Relaxed point defects in MgS (Fm-3m)

Each is one defect in a periodic cell, named by the atoms that it adds and removes. Nearby atoms may have rearranged, and its site needn't be the most stable one. Unless it was free, the lattice is the bulk crystal's, which may come from another functional.

One S vacancy (Mg27S26, charge -2), relaxed in r2SCAN+rVV10:
53
Lattice="-7.7848 0 7.7848 0 7.7848 7.7848 -7.7848 7.7848 0" pbc="T T T"
Mg -2.6 0.008 2.595
S -2.559 2.592 2.592
S -5.187 5.181 2.59
Mg -2.601 5.168 2.592
S -7.747 7.775 2.584
S -7.744 10.38 5.14
Mg -5.181 0.008 5.177
S -5.187 2.592 5.221
S -7.79 5.213 5.174
Mg -5.186 5.169 5.177
S -2.579 5.175 5.199
S -5.172 7.707 5.201
S -10.366 7.788 5.196
Mg -7.753 7.796 5.168
Mg -10.372 10.377 5.193
S -7.894 2.6 7.667
S -5.19 10.383 7.748
Mg -7.784 0.029 7.78
S -10.388 5.212 7.773
Mg -7.787 5.176 7.774
Mg -2.626 5.177 7.793
S -5.206 5.268 7.761
S -12.98 7.775 7.815
Mg -10.396 7.796 7.807
S -7.802 7.797 7.763
Mg -5.195 7.807 7.784
S -2.588 7.759 7.786
S -10.42 10.379 7.823
Mg -7.79 10.381 7.772
Mg -2.609 10.377 7.796
S -7.797 12.969 7.765
Mg -5.198 12.967 7.788
Mg -13.1 10.43 8.024
Mg -15.321 10.429 10.245
Mg -13.024 12.693 10.323
S -7.8 5.269 10.357
S -10.362 7.707 10.389
Mg -7.778 7.808 10.369
S -5.19 7.792 10.372
Mg -12.922 8.077 10.426
S -7.818 10.382 10.372
Mg -5.189 10.38 10.376
S -10.414 12.983 10.379
Mg -7.774 12.966 10.365
Mg -10.626 10.331 10.503
Mg -12.847 10.33 12.727
Mg -7.769 5.178 12.938
S -12.968 12.984 12.934
Mg -10.375 7.795 12.972
S -7.774 7.76 12.975
Mg -7.767 10.378 12.953
Mg -10.378 12.942 12.969
S -10.267 10.37 13.081

One S vacancy (Mg27S26, charge -1, atomic moments summing to 0.3 μB), relaxed in r2SCAN+rVV10:
53
Lattice="-7.7848 0 7.7848 0 7.7848 7.7848 -7.7848 7.7848 0" pbc="T T T"
Mg -2.595 0.006 2.588
S -2.56 2.594 2.593
S -5.189 5.197 2.588
Mg -2.597 5.179 2.589
S -7.76 7.781 2.587
S -7.747 10.38 5.147
Mg -5.189 0.005 5.183
S -5.185 2.594 5.217
S -7.786 5.202 5.185
Mg -5.189 5.18 5.181
S -2.588 5.188 5.189
S -10.375 7.783 5.187
Mg -7.771 7.788 5.176
S -5.185 7.751 5.188
Mg -10.371 10.379 5.191
S -7.843 2.597 7.72
S -5.192 10.38 7.744
Mg -7.784 0.021 7.779
S -10.379 5.202 7.776
Mg -7.781 5.174 7.781
S -5.193 5.223 7.775
Mg -2.608 5.186 7.786
S -12.976 7.779 7.802
Mg -10.386 7.788 7.791
S -7.79 7.786 7.771
Mg -5.189 7.794 7.783
S -2.591 7.771 7.778
S -10.416 10.38 7.817
Mg -7.791 10.379 7.773
Mg -2.597 10.379 7.783
S -7.789 12.975 7.774
Mg -5.189 12.969 7.781
Mg -13.045 10.4 7.955
Mg -15.389 10.4 10.301
S -7.786 5.222 10.37
S -10.377 7.751 10.378
Mg -7.78 7.795 10.372
S -5.188 7.777 10.375
Mg -12.953 7.952 10.396
Mg -10.559 10.359 10.447
S -7.818 10.38 10.371
Mg -5.189 10.379 10.373
Mg -12.995 12.812 10.353
S -10.402 12.978 10.377
Mg -7.782 12.969 10.374
Mg -12.902 10.359 12.792
S -12.97 12.979 12.947
Mg -7.776 5.186 12.955
Mg -10.381 7.8 12.967
S -7.784 7.771 12.971
S -10.32 10.377 13.03
Mg -7.781 10.378 12.966
Mg -10.378 12.953 12.97

One interstitial S atom (Mg27S28, charge -2), loosely relaxed in r2SCAN+rVV10:
55
Lattice="-7.7848 0 7.7848 0 7.7848 7.7848 -7.7848 7.7848 0" pbc="T T T"
Mg -5.228 5.217 0.034
Mg -7.781 7.781 0.001
S -2.601 2.602 2.6
Mg -7.74 5.217 2.556
S -5.173 5.167 2.61
Mg -5.218 7.721 2.565
Mg -10.333 7.789 2.558
S -7.786 7.788 2.615
Mg -7.784 10.334 2.569
Mg -5.228 0.011 5.235
S -5.182 2.602 5.186
S -7.777 5.187 5.194
Mg -5.211 5.198 5.221
S -2.607 5.173 5.179
Mg -0.028 5.218 5.237
Mg -10.333 5.253 5.224
Mg -2.563 7.746 5.22
S -10.379 7.791 5.191
Mg -7.782 7.785 5.165
S -5.198 7.759 5.202
Mg -10.36 10.356 5.209
S -7.789 10.371 5.196
Mg -5.206 10.352 5.192
S -7.785 2.618 7.784
S -10.377 5.187 7.784
Mg -7.786 5.167 7.783
S -5.184 5.183 7.788
Mg -2.549 5.217 7.766
S -12.953 7.79 7.784
Mg -10.404 7.784 7.788
S -7.783 7.777 7.788
Mg -5.165 7.786 7.78
S -2.615 7.79 7.785
Mg -13 10.335 7.79
Mg -2.567 10.341 7.786
S -10.373 10.371 7.784
Mg -7.784 10.406 7.785
S -5.195 10.37 7.786
S -7.785 12.956 7.786
S -13.229 10.038 10.13
S -10.05 13.245 10.085
Mg -5.268 5.289 10.321
Mg -10.353 5.2 10.355
S -7.792 5.185 10.384
S -10.368 7.762 10.372
Mg -7.791 7.789 10.406
S -5.186 7.798 10.382
Mg -10.375 10.366 10.369
S -7.778 10.369 10.373
Mg -5.207 10.355 10.36
S -11.71 11.775 11.654
S -7.788 7.793 12.955
Mg -7.782 10.34 13.001
S -10.132 10.082 13.22
S -13.283 13.258 13.294

One interstitial S atom (Mg27S28, charge -1, atomic moments summing to 0.6 μB), loosely relaxed in r2SCAN+rVV10:
55
Lattice="-7.7848 0 7.7848 0 7.7848 7.7848 -7.7848 7.7848 0" pbc="T T T"
Mg -5.206 5.167 0.149
S -2.593 2.557 2.593
Mg -7.68 5.164 2.554
S -5.156 5.156 2.633
S -7.759 7.768 2.594
Mg -7.772 10.306 2.581
S -5.178 2.557 5.18
S -7.709 5.166 5.182
Mg -5.178 5.191 5.188
S -2.627 5.159 5.163
Mg -0.137 5.168 5.212
S -10.37 7.756 5.193
Mg -7.753 7.799 5.164
S -5.18 7.792 5.181
Mg -10.365 10.317 5.198
S -7.781 10.349 5.185
Mg -10.119 5.261 5.383
S -5.178 5.165 7.717
Mg -2.551 5.164 7.7
S -7.779 2.587 7.778
S -10.379 5.165 7.821
Mg -7.786 5.151 7.777
S -12.963 7.781 7.815
Mg -10.397 7.799 7.813
S -7.775 7.752 7.78
Mg -5.163 7.803 7.751
S -2.594 7.768 7.761
Mg -12.971 10.303 7.779
S -10.375 10.347 7.777
Mg -2.578 10.309 7.772
Mg -7.786 10.383 7.789
S -5.181 10.35 7.78
S -7.8 12.929 7.792
Mg -7.774 15.514 7.776
S -10.014 13.076 10.043
Mg -5.412 5.275 10.106
S -13.079 10.196 10.241
Mg -10.368 5.188 10.373
S -7.825 5.165 10.379
Mg -12.975 7.779 10.363
S -10.378 7.776 10.379
Mg -7.814 7.805 10.399
S -5.19 7.753 10.371
S -7.769 10.348 10.377
Mg -5.195 10.309 10.365
Mg -10.351 15.485 10.356
Mg -10.478 10.561 10.468
S -11.825 12.39 11.795
Mg -12.931 10.491 12.921
Mg -10.364 7.783 12.975
S -7.818 7.782 12.965
Mg -7.776 10.306 12.972
Mg -13 15.519 13.001
S -10.242 10.212 13.073
S -13.423 13.175 13.441

One interstitial Mg atom (Mg28S27, charge +2), loosely relaxed in r2SCAN+rVV10:
55
Lattice="-7.7848 0 7.7848 0 7.7848 7.7848 -7.7848 7.7848 0" pbc="T T T"
Mg -2.583 2.58 0.04
Mg -5.2 5.197 0.036
Mg -2.58 0.035 2.584
Mg -5.174 2.615 2.611
S -2.602 2.599 2.603
Mg -0.038 2.579 2.584
Mg -7.749 5.197 2.586
S -5.188 5.184 2.598
Mg -2.616 5.171 2.615
Mg -5.199 7.745 2.586
S -7.782 7.778 2.598
Mg -5.201 0.036 5.204
Mg -7.745 2.581 5.202
S -5.181 2.6 5.185
Mg -2.608 2.61 5.175
S -7.739 5.185 5.191
Mg -5.172 5.172 5.17
S -2.6 5.181 5.188
Mg -0.037 5.198 5.203
S -5.188 7.737 5.191
Mg -2.584 7.743 5.202
S -10.385 7.831 5.185
Mg -7.786 7.783 5.177
S -7.828 10.382 5.184
Mg -10.119 5.45 5.45
Mg -5.448 10.115 5.451
Mg -5.201 2.579 7.748
S -5.186 5.183 7.738
S -10.385 10.382 7.739
S -7.784 2.595 7.786
S -10.379 5.185 7.831
Mg -7.783 5.177 7.786
Mg -2.582 5.198 7.75
S -12.972 7.778 7.787
Mg -10.392 7.784 7.783
S -7.786 7.787 7.785
Mg -5.178 7.782 7.787
S -2.599 7.78 7.786
Mg -7.785 10.392 7.784
S -5.185 10.38 7.831
S -7.783 12.969 7.787
Mg -7.785 15.565 7.785
Mg -5.454 5.455 10.12
Mg -10.118 10.115 10.118
S -7.834 5.183 10.383
S -10.379 7.737 10.382
Mg -7.782 7.782 10.392
S -5.183 7.836 10.386
S -13.001 10.35 10.353
S -7.74 10.38 10.386
S -10.358 12.996 10.361
Mg -11.677 11.671 11.675
S -7.785 7.78 12.971
S -10.352 10.35 13.003
S -12.995 12.997 12.991

One interstitial Mg atom (Mg28S27, charge +1, atomic moments summing to 0.4 μB), loosely relaxed in r2SCAN+rVV10:
55
Lattice="-7.7848 0 7.7848 0 7.7848 7.7848 -7.7848 7.7848 0" pbc="T T T"
Mg -2.591 2.586 0.036
Mg -7.775 7.772 0.012
Mg -5.197 5.19 0.09
Mg -5.155 2.606 2.629
S -2.579 2.572 2.616
Mg -2.609 5.146 2.636
Mg -7.696 5.189 2.589
S -5.162 5.168 2.624
Mg -5.194 7.711 2.59
Mg -10.357 7.771 2.588
S -7.781 7.779 2.607
Mg -7.782 10.349 2.592
Mg -7.753 2.587 5.193
S -5.172 2.571 5.206
Mg -5.149 5.147 5.175
S -7.723 5.171 5.202
S -2.578 5.174 5.206
S -5.176 7.722 5.2
Mg -12.982 7.77 5.212
S -10.37 7.78 5.199
Mg -7.774 7.777 5.188
Mg -2.595 7.765 5.191
Mg -10.383 10.372 5.188
S -7.803 10.361 5.206
Mg -7.777 12.978 5.218
Mg -10.147 5.333 5.422
Mg -5.339 10.177 5.376
S -5.174 5.173 7.659
S -7.802 2.59 7.767
S -10.369 5.171 7.846
Mg -7.812 5.157 7.758
S -12.965 7.783 7.787
Mg -10.384 7.777 7.796
S -7.767 7.759 7.805
Mg -5.162 7.814 7.753
S -2.588 7.804 7.762
Mg -12.976 10.351 7.788
S -10.362 10.361 7.768
Mg -7.773 10.376 7.795
S -5.171 10.363 7.834
Mg -10.353 12.977 7.791
S -7.778 12.962 7.794
Mg -5.642 5.627 9.925
Mg -10.191 10.177 10.235
S -10.157 12.99 10.344
S -7.908 5.173 10.396
S -10.369 7.722 10.393
Mg -7.815 7.813 10.409
S -5.178 7.899 10.39
S -12.992 10.178 10.362
S -7.734 10.362 10.396
Mg -11.937 11.972 11.42
S -10.475 10.486 12.879
S -7.811 7.806 12.983
S -13.009 12.99 13.2

S in place of one Mg atom (Mg26S28, charge +2), relaxed in r2SCAN+rVV10:
54
Lattice="-7.7848 0 7.7848 0 7.7848 7.7848 -7.7848 7.7848 0" pbc="T T T"
S -0.008 0.016 0.011
Mg -2.624 2.624 0
S -7.8 7.786 2.425
Mg -5.18 2.607 2.598
S -2.588 2.591 2.585
S -5.201 5.202 2.575
Mg -2.608 5.181 2.603
S -5.191 2.592 5.188
Mg -2.601 2.606 5.177
S -7.78 5.203 5.2
Mg -5.173 5.179 5.168
S -2.582 5.2 5.195
S -10.359 7.784 5.2
S -5.199 7.784 5.196
S -7.78 10.363 5.196
Mg -7.782 7.785 5.278
S -7.781 2.435 7.782
Mg -5.155 2.619 7.775
S -10.362 5.2 7.78
S -5.202 5.203 7.776
Mg -7.783 5.284 7.782
S -13.115 7.786 7.763
Mg -10.31 7.785 7.783
S -7.788 7.794 7.79
Mg -5.273 7.786 7.78
S -2.438 7.782 7.798
Mg -7.783 10.317 7.782
S -10.365 10.365 7.782
S -5.198 10.364 7.776
Mg -10.401 12.943 7.783
S -7.784 13.109 7.779
Mg -7.783 7.785 10.317
Mg -7.786 2.627 10.406
S -7.785 5.2 10.359
Mg -12.939 7.785 10.398
S -10.367 7.785 10.365
S -5.201 7.784 10.357
Mg -2.627 7.784 10.408
S -12.984 10.368 10.363
Mg -10.391 10.388 10.389
S -7.785 10.367 10.363
Mg -7.788 12.939 10.399
Mg -12.964 12.962 10.382
S -10.373 12.978 10.37
Mg -10.398 7.783 12.94
Mg -5.162 7.784 12.941
Mg -7.777 10.402 12.937
Mg -15.563 12.95 12.945
Mg -12.957 10.389 12.955
S -10.364 10.366 12.983
S -12.975 12.977 12.973
Mg -10.386 12.961 12.96
S -7.765 7.783 13.101
Mg -12.948 12.948 15.558

S in place of one Mg atom (Mg26S28, charge -2), loosely relaxed in r2SCAN+rVV10:
54
Lattice="-7.7848 0 7.7848 0 7.7848 7.7848 -7.7848 7.7848 0" pbc="T T T"
Mg -0.036 2.52 2.507
S -2.655 2.612 2.587
S -5.204 5.173 2.609
Mg -2.616 5.167 2.563
S -8.042 7.785 2.805
Mg -5.104 7.783 2.784
S -5.219 2.62 5.125
S -10.395 7.785 5.149
Mg -2.624 2.586 5.186
S -7.812 5.183 5.158
Mg -5.229 5.156 5.193
S -2.629 5.199 5.162
Mg -0.024 5.228 5.228
Mg -7.826 7.785 5.223
S -5.214 7.783 5.219
S -7.812 10.387 5.159
Mg -5.229 10.411 5.189
Mg -2.526 7.784 5.265
S -12.594 7.788 7.281
S -7.839 2.771 7.754
S -10.413 5.18 7.769
Mg -7.809 5.192 7.764
S -5.195 5.165 7.769
Mg -2.571 5.225 7.772
Mg -13.105 5.334 7.789
Mg -10.251 7.786 7.78
S -7.765 7.783 7.786
Mg -5.144 7.785 7.764
S -2.676 7.784 7.775
Mg -13.102 10.243 7.781
Mg -2.569 10.344 7.773
S -10.413 10.389 7.772
Mg -7.808 10.378 7.766
S -5.195 10.401 7.764
S -7.841 12.802 7.751
S -14.27 7.785 8.691
Mg -5.23 5.15 10.346
S -5.222 7.787 10.309
Mg -2.665 7.783 10.31
Mg -10.402 10.401 10.349
Mg -5.232 10.422 10.34
Mg -7.819 13.05 10.291
S -7.816 5.184 10.377
S -10.406 7.784 10.35
Mg -7.821 7.783 10.408
S -12.99 10.395 10.386
S -7.818 10.381 10.381
S -10.437 12.954 10.371
Mg -5.292 7.786 12.755
S -7.801 7.785 12.88
S -10.414 10.371 12.948
S -13.003 12.949 12.919
Mg -7.809 10.342 13.016
Mg -10.408 12.984 12.969

S in place of one Mg atom (Mg26S28, charge -4), relaxed in r2SCAN+rVV10:
54
Lattice="-7.7848 0 7.7848 0 7.7848 7.7848 -7.7848 7.7848 0" pbc="T T T"
S -7.268 7.352 0.502
S -5.241 5.222 2.534
Mg -2.548 0.027 2.572
Mg -0.028 2.526 2.554
S -2.648 2.65 2.588
S -7.946 7.926 3.154
S -5.188 2.651 5.13
Mg -5.242 5.236 5.12
S -2.648 5.19 5.13
Mg -5.21 0.026 5.226
Mg -10.358 5.228 5.206
S -7.784 5.163 5.216
Mg -0.026 5.213 5.22
S -10.412 7.784 5.151
S -5.168 7.784 5.202
Mg -10.358 10.356 5.206
S -7.781 10.413 5.157
Mg -5.226 10.358 5.205
Mg -7.757 7.75 5.421
S -12.403 7.928 7.614
S -7.938 12.449 7.626
Mg -5.225 2.527 7.75
S -7.783 2.691 7.783
Mg -7.796 5.098 7.768
S -10.348 5.164 7.779
S -5.175 5.173 7.78
Mg -2.557 5.21 7.752
Mg -10.142 7.748 7.812
Mg -5.092 7.797 7.768
S -2.678 7.773 7.796
Mg -7.757 10.178 7.807
S -10.403 10.411 7.781
S -5.169 10.351 7.773
S -7.695 7.712 7.868
Mg -7.826 13.44 9.926
Mg -13.377 7.827 9.966
Mg -10.44 5.235 10.321
Mg -10.36 10.361 10.337
Mg -5.242 10.434 10.321
S -7.783 5.169 10.388
Mg -5.199 5.196 10.365
S -10.359 7.785 10.398
S -5.167 7.783 10.39
S -7.792 10.348 10.396
S -12.975 10.37 10.374
S -10.376 12.966 10.381
Mg -7.791 7.793 10.469
S -7.774 7.775 12.881
Mg -10.333 7.783 13.018
Mg -7.784 10.339 13.01
S -10.392 10.389 12.954
S -12.967 12.965 12.974
Mg -13.418 13.438 15.519
Mg -10.34 10.339 15.563

S in place of one Mg atom (Mg26S28, charge +1, atomic moments summing to 0.7 μB), loosely relaxed in r2SCAN+rVV10:
54
Lattice="-7.7848 0 7.7848 0 7.7848 7.7848 -7.7848 7.7848 0" pbc="T T T"
S -7.812 7.799 2.458
Mg -5.188 2.599 2.594
S -2.596 2.592 2.586
S -5.191 5.195 2.583
Mg -2.601 5.182 2.599
Mg -7.788 10.386 2.644
S -5.184 2.59 5.192
Mg -2.592 2.599 5.185
S -7.783 5.184 5.195
Mg -5.179 5.181 5.176
S -2.588 5.196 5.193
Mg -12.912 7.777 5.207
S -10.331 7.78 5.162
Mg -7.782 7.794 5.201
S -5.234 7.778 5.15
Mg -2.644 7.775 5.21
S -7.782 10.376 5.182
Mg -7.776 12.952 5.209
S -7.778 0.158 7.734
S -7.779 2.346 7.777
S -10.308 5.145 7.783
S -5.259 5.147 7.779
Mg -12.966 5.203 7.777
Mg -2.602 5.201 7.787
Mg -7.784 5.353 7.777
S -12.782 7.773 7.778
Mg -10.303 7.789 7.777
S -7.784 7.836 7.767
Mg -5.262 7.789 7.78
S -2.782 7.77 7.788
Mg -12.886 10.354 7.779
S -10.34 10.398 7.786
Mg -7.783 10.422 7.778
S -5.226 10.401 7.779
Mg -2.679 10.352 7.787
S -7.786 13.017 7.778
Mg -7.785 7.795 10.3
S -7.782 5.19 10.368
Mg -12.941 7.776 10.353
S -10.32 7.779 10.415
S -5.247 7.781 10.405
Mg -2.635 7.777 10.358
S -12.98 10.36 10.364
Mg -10.383 10.377 10.385
S -7.784 10.37 10.38
Mg -12.972 12.961 10.379
S -10.389 12.966 10.378
Mg -7.79 12.971 10.353
Mg -7.776 10.405 12.914
Mg -12.966 10.376 12.965
S -10.367 10.357 12.987
S -12.964 12.968 12.971
Mg -10.379 12.96 12.968
S -7.749 7.8 13.162

S in place of one Mg atom (Mg26S28, charge -1, atomic moments summing to 0.7 μB), relaxed in r2SCAN+rVV10:
54
Lattice="-7.7848 0 7.7848 0 7.7848 7.7848 -7.7848 7.7848 0" pbc="T T T"
S -2.657 2.625 2.583
Mg -0.06 2.572 2.572
S -5.224 5.22 2.556
Mg -2.616 5.183 2.574
S -8.082 7.785 2.828
Mg -5.147 7.792 2.765
S -5.211 2.631 5.125
Mg -2.616 2.592 5.174
S -7.808 5.165 5.187
Mg -5.22 5.181 5.169
S -2.625 5.201 5.167
Mg -0.021 5.239 5.23
S -10.418 7.785 5.185
S -5.218 7.785 5.209
S -7.81 10.398 5.184
Mg -5.22 10.389 5.173
Mg -7.828 7.783 5.258
Mg -2.533 7.784 5.258
S -12.698 7.785 7.323
Mg -5.207 2.634 7.729
Mg -5.218 12.936 7.722
S -7.776 2.691 7.788
S -10.39 5.164 7.769
Mg -7.784 5.178 7.784
S -5.188 5.192 7.76
Mg -2.546 5.25 7.773
Mg -10.274 7.785 7.786
S -7.775 7.785 7.795
Mg -5.152 7.786 7.759
S -2.676 7.782 7.776
Mg -2.55 10.314 7.773
S -10.39 10.4 7.766
Mg -7.786 10.393 7.782
S -5.188 10.379 7.762
S -7.78 12.868 7.784
S -14.396 7.8 8.631
Mg -5.232 5.149 10.337
S -10.43 7.785 10.341
S -5.234 7.784 10.308
Mg -2.701 7.784 10.315
Mg -5.232 10.42 10.338
Mg -7.847 13.001 10.349
S -7.812 5.185 10.377
Mg -7.833 7.785 10.395
S -13.003 10.356 10.351
Mg -10.399 10.389 10.359
S -7.811 10.386 10.376
S -10.441 12.946 10.37
Mg -5.294 7.782 12.748
S -7.802 7.781 12.864
S -12.995 12.937 12.908
Mg -7.805 10.324 13.011
S -10.408 10.368 12.953
Mg -10.399 12.977 12.961

S in place of one Mg atom (Mg26S28, charge -3, atomic moments summing to 0.6 μB), loosely relaxed in r2SCAN+rVV10:
54
Lattice="-7.7848 0 7.7848 0 7.7848 7.7848 -7.7848 7.7848 0" pbc="T T T"
S -6.894 7.591 0.852
Mg -7.771 5.493 2.367
Mg -7.807 10.253 2.501
S -2.654 2.63 2.574
S -5.198 5.168 2.581
S -8.095 7.863 3.07
S -5.205 2.634 5.123
S -2.637 5.191 5.141
S -10.44 7.769 5.115
S -7.806 5.172 5.167
Mg -5.236 5.18 5.157
Mg -0.026 5.21 5.218
S -5.194 7.783 5.155
Mg -2.529 7.78 5.25
Mg -10.389 10.341 5.176
S -7.8 10.4 5.168
Mg -5.231 10.395 5.186
Mg -7.803 7.772 5.356
S -12.478 7.873 7.446
S -7.874 12.683 7.697
S -7.816 2.749 7.751
S -10.394 5.176 7.756
Mg -7.806 5.159 7.757
S -5.183 5.167 7.758
Mg -2.565 5.208 7.754
Mg -13.206 5.512 7.795
Mg -10.2 7.772 7.767
S -7.733 7.762 7.828
Mg -5.111 7.791 7.754
S -2.661 7.773 7.79
Mg -13.065 10.25 7.757
Mg -7.792 10.321 7.772
S -10.393 10.401 7.763
S -5.184 10.375 7.756
Mg -10.407 5.18 10.327
Mg -13.022 7.803 10.34
S -5.213 7.778 10.347
Mg -2.656 7.789 10.339
Mg -10.379 10.394 10.332
Mg -5.234 10.418 10.329
S -7.805 5.171 10.382
Mg -5.214 5.163 10.351
S -10.413 7.783 10.37
Mg -7.81 7.792 10.45
S -12.986 10.382 10.361
S -7.808 10.376 10.381
S -10.412 12.95 10.353
S -7.775 7.773 12.899
Mg -5.225 7.791 12.895
S -10.407 10.375 12.941
S -12.997 12.952 12.94
Mg -7.795 10.344 13.002
Mg -10.395 13.001 12.954
Mg -10.348 10.346 15.553

Mg in place of one S atom (Mg28S26, charge +2), loosely relaxed in r2SCAN+rVV10:
54
Lattice="-7.7848 0 7.7848 0 7.7848 7.7848 -7.7848 7.7848 0" pbc="T T T"
S -2.751 2.573 2.564
S -5.21 5.031 2.573
Mg -2.594 5.19 2.596
S -7.645 7.918 2.631
Mg -0.441 2.721 2.724
Mg -5.063 7.339 2.727
S -5.219 2.574 5.024
Mg -2.598 2.594 5.184
Mg -10.363 5.207 5.208
S -7.767 5.19 5.194
Mg -5.189 5.191 5.189
S -2.602 5.184 5.182
S -10.384 7.798 5.186
Mg -7.777 7.791 5.227
S -5.162 7.793 5.178
S -7.781 10.401 5.179
Mg -5.172 10.399 5.235
Mg -7.783 13.007 5.225
Mg -5.063 2.724 7.33
S -10.375 5.191 7.803
Mg -7.771 5.223 7.798
S -5.162 5.177 7.79
Mg -15.552 7.797 7.802
Mg -10.345 7.792 7.793
S -7.778 7.79 7.793
Mg -5.174 7.778 7.777
S -2.556 7.812 7.809
S -10.395 10.402 7.788
Mg -7.793 10.392 7.777
S -5.217 10.356 7.751
Mg -2.627 10.388 7.77
Mg -5.181 12.947 7.772
Mg -10.345 13.007 7.787
S -7.759 13.003 7.811
S -7.625 2.626 7.941
S -12.94 7.92 7.924
Mg -13.48 9.874 9.859
Mg -5.285 10.283 10.28
S -7.777 5.177 10.408
Mg -5.169 5.24 10.401
S -10.396 7.795 10.408
Mg -7.792 7.778 10.396
S -5.215 7.753 10.353
Mg -2.622 7.77 10.385
Mg -10.332 10.399 10.398
S -7.818 10.356 10.351
Mg -7.797 12.948 10.388
S -10.371 12.98 10.39
Mg -5.185 7.77 12.946
Mg -7.799 10.387 12.942
Mg -10.348 7.791 13.008
S -7.761 7.812 13.012
S -10.365 10.394 12.99
S -12.964 12.981 12.984

Mg in place of one S atom (Mg28S26, charge +4), loosely relaxed in r2SCAN+rVV10:
54
Lattice="-7.7848 0 7.7848 0 7.7848 7.7848 -7.7848 7.7848 0" pbc="T T T"
Mg -2.59 0.022 2.607
S -2.616 2.574 2.574
S -5.188 5.017 2.571
Mg -2.61 5.119 2.58
Mg -0.249 2.725 2.722
S -7.434 7.924 2.652
Mg -5.22 7.157 3.293
S -5.201 2.59 5.034
S -2.64 5.251 5.148
S -10.32 7.813 5.144
Mg -2.567 2.609 5.165
Mg -10.358 5.239 5.219
S -7.726 5.198 5.221
S -7.75 10.416 5.194
Mg -5.185 5.135 5.26
Mg -7.795 7.82 5.317
Mg -2.594 7.856 5.274
S -5.168 7.857 5.47
Mg -5.176 10.407 5.464
Mg -5.035 3.042 7.27
S -12.985 7.592 7.484
Mg -10.436 7.783 7.735
S -10.326 5.171 7.82
Mg -7.766 5.277 7.827
Mg -2.544 5.295 7.785
S -10.519 10.435 7.823
Mg -7.824 10.411 7.792
Mg -2.7 10.414 7.808
Mg -5.183 12.932 7.76
S -7.801 12.973 7.796
S -5.148 5.332 7.864
S -7.875 7.844 7.88
Mg -5.192 7.858 7.908
S -2.473 7.885 7.863
S -5.222 10.401 7.868
S -7.278 2.584 8.095
Mg -13.282 9.018 9.262
S -11 8.167 10.306
S -7.798 5.248 10.407
Mg -5.186 5.443 10.391
Mg -7.706 7.823 10.391
S -5.166 7.856 10.386
Mg -5.194 10.349 10.352
S -7.767 10.364 10.356
Mg -10.151 10.516 10.439
Mg -7.773 12.93 10.369
S -10.368 13.006 10.394
S -12.967 12.871 12.849
S -7.854 7.832 12.905
Mg -5.175 7.773 12.868
Mg -7.772 10.394 12.893
Mg -7.789 5.235 12.999
S -10.363 10.435 13.02
Mg -7.761 7.727 15.463

Mg in place of one S atom (Mg28S26, charge -2), loosely relaxed in r2SCAN+rVV10:
54
Lattice="-7.7848 0 7.7848 0 7.7848 7.7848 -7.7848 7.7848 0" pbc="T T T"
Mg -2.601 2.602 0.01
Mg -5.186 2.597 2.592
S -2.596 2.598 2.595
Mg -7.795 5.217 2.58
S -5.185 5.191 2.596
S -7.864 7.727 2.579
Mg -10.365 7.763 2.608
Mg -5.218 7.767 2.617
S -7.727 10.38 5.126
S -5.191 2.597 5.187
S -7.777 5.2 5.184
Mg -5.174 5.221 5.205
S -2.572 5.17 5.202
Mg -12.963 7.754 5.214
S -10.364 7.81 5.211
Mg -7.743 7.795 5.154
Mg -10.342 10.382 5.228
S -5.168 7.729 5.262
S -7.895 2.597 7.669
Mg -5.368 2.63 7.737
S -5.21 5.252 7.71
S -12.995 7.742 7.727
Mg -7.819 10.381 7.745
S -10.386 5.207 7.788
Mg -7.777 5.182 7.791
Mg -2.636 5.187 7.824
Mg -15.559 7.794 7.795
Mg -10.426 7.804 7.834
S -7.803 7.807 7.774
Mg -5.2 7.762 7.767
S -2.596 7.781 7.787
S -10.439 10.388 7.849
S -5.185 10.384 7.783
S -7.8 12.952 7.764
Mg -7.818 2.572 10.202
Mg -10.353 5.227 10.388
S -7.836 5.231 10.357
Mg -5.161 5.206 10.361
S -10.321 7.749 10.403
Mg -7.806 7.753 10.373
S -5.189 7.789 10.375
Mg -12.962 10.375 10.366
S -7.777 10.383 10.378
S -10.295 13.039 10.399
Mg -10.326 10.41 10.563
Mg -15.519 12.965 12.929
Mg -10.386 7.797 12.967
S -7.778 7.777 12.972
Mg -12.797 10.352 13.004
Mg -7.776 10.379 12.964
S -12.949 13.021 13.028
Mg -10.384 12.97 12.966
S -10.266 10.382 13.091
Mg -12.986 13.009 15.542

Mg in place of one S atom (Mg28S26, charge -4), loosely relaxed in r2SCAN+rVV10:
54
Lattice="-7.7848 0 7.7848 0 7.7848 7.7848 -7.7848 7.7848 0" pbc="T T T"
Mg -5.187 2.596 2.592
S -2.601 2.598 2.607
Mg -7.797 5.217 2.596
S -5.187 5.189 2.593
S -7.87 7.718 2.595
Mg -7.787 2.594 5.203
S -5.185 2.598 5.161
S -7.797 5.198 5.205
Mg -5.187 5.223 5.203
S -2.589 5.209 5.187
S -10.373 7.777 5.188
Mg -7.741 7.816 5.163
Mg -10.331 10.385 5.188
S -5.177 7.727 5.279
S -7.815 10.38 5.315
S -7.867 2.6 7.706
S -5.196 5.256 7.695
S -12.986 7.725 7.689
S -10.34 10.382 7.658
Mg -5.226 2.604 7.799
Mg -12.971 5.221 7.769
S -10.359 5.2 7.773
Mg -7.746 5.157 7.826
Mg -15.535 7.825 7.819
Mg -10.424 7.821 7.816
S -7.79 7.774 7.784
Mg -5.192 7.76 7.77
S -2.581 7.777 7.772
Mg -7.827 10.382 7.787
S -5.19 10.382 7.809
Mg -10.418 12.944 7.81
S -7.785 12.992 7.788
Mg -7.745 2.591 10.329
Mg -10.358 5.226 10.379
S -7.859 5.254 10.382
S -10.302 7.728 10.38
Mg -12.984 7.821 10.386
Mg -7.805 7.754 10.377
S -5.19 7.789 10.38
Mg -12.966 10.38 10.367
Mg -10.405 10.391 10.44
S -7.773 10.381 10.368
Mg -12.966 12.937 10.38
S -10.292 13.047 10.377
Mg -10.366 15.547 10.38
Mg -10.412 7.826 12.935
Mg -12.935 10.379 12.937
Mg -15.526 12.943 12.947
Mg -10.411 12.945 12.939
S -7.798 7.775 12.983
Mg -12.972 15.542 12.987
S -10.293 10.386 13.055
S -12.962 13.038 13.067
Mg -10.373 10.382 15.557
